Relaxed structures from a DFT study of the gas-phase ligand exchange Al(CH3)2Cl + Zn(C2H5)2 → Al(C2H5)(CH3)2 + Zn(C2H5)Cl

They can include metastable forms and fragments. Learned potentials proposed many of the starting structures.

The products' complex (1 Al, 6 C, 1 Cl, 16 H and 1 Zn atoms, singlet), relaxed in ωB97X-D3(BJ):
25
pbc="F F F"
Al 1.446 0.549 0.855
C 0.848 1.465 -0.999
H 1.225 2.294 -0.368
H -0.101 1.883 -1.376
H 1.557 1.414 -1.842
C 3.305 1.059 1.13
H 3.415 2.132 1.366
H 3.922 0.852 0.239
H 3.75 0.495 1.968
Cl 1.353 -1.659 0.338
Zn -0.066 -0.441 -1.143
C -1.44 -1.307 -2.237
H -0.952 -1.741 -3.127
H -2.143 -0.548 -2.62
C -2.198 -2.399 -1.468
H -1.515 -3.173 -1.08
H -2.945 -2.911 -2.099
H -2.738 -1.987 -0.6
C -0.062 0.86 2.07
H -0.156 1.943 2.275
H 0.156 0.395 3.048
C -1.394 0.317 1.53
H -1.677 0.792 0.571
H -1.349 -0.773 1.358
H -2.244 0.489 2.212

An intermediate (1 Al, 6 C, 1 Cl, 16 H and 1 Zn atoms, singlet), relaxed in ωB97X-D3(BJ):
25
pbc="F F F"
Al 0.496 -0.378 -1.402
C 0.634 1.531 -0.932
H 0.628 1.778 0.146
H 1.591 1.924 -1.319
H -0.176 2.122 -1.392
C 0.46 -1.022 -3.237
H 0.528 -2.121 -3.289
H -0.462 -0.721 -3.764
H 1.308 -0.614 -3.812
Cl 2.053 -1.365 -0.1
Zn 0.106 -0.489 1.118
C 0.221 0.211 2.939
H -0.597 0.934 3.104
H 0.037 -0.616 3.648
C 1.58 0.865 3.231
H 2.411 0.155 3.091
H 1.645 1.246 4.265
H 1.776 1.718 2.56
C -1.227 -1.174 -0.406
H -1.091 -2.014 -1.115
H -1.561 -1.733 0.493
C -2.367 -0.25 -0.864
H -2.122 0.264 -1.809
H -2.56 0.541 -0.122
H -3.31 -0.795 -1.032

An intermediate (1 Al, 6 C, 1 Cl, 16 H and 1 Zn atoms, singlet), relaxed in ωB97X-D3(BJ):
25
pbc="F F F"
Al 0.583 0.207 -1.611
C 2.036 -0.84 -2.382
H 2.708 -1.261 -1.616
H 2.658 -0.204 -3.036
H 1.672 -1.678 -3.001
C -0.692 1.291 -2.621
H -1.449 1.76 -1.969
H -1.237 0.7 -3.378
H -0.182 2.11 -3.156
Cl 1.477 1.574 -0.022
Zn -0.334 0.376 0.911
C -0.6 -1.2 -0.488
H -0.708 -1.45 -1.564
H -1.667 -1.154 -0.198
C 0.1 -2.377 0.216
H 1.146 -2.469 -0.112
H 0.118 -2.249 1.313
H -0.401 -3.339 0.017
C -1.102 0.782 2.666
H -1.108 -0.142 3.272
H -2.165 1.05 2.529
C -0.364 1.903 3.411
H 0.694 1.647 3.589
H -0.816 2.119 4.394
H -0.367 2.845 2.837
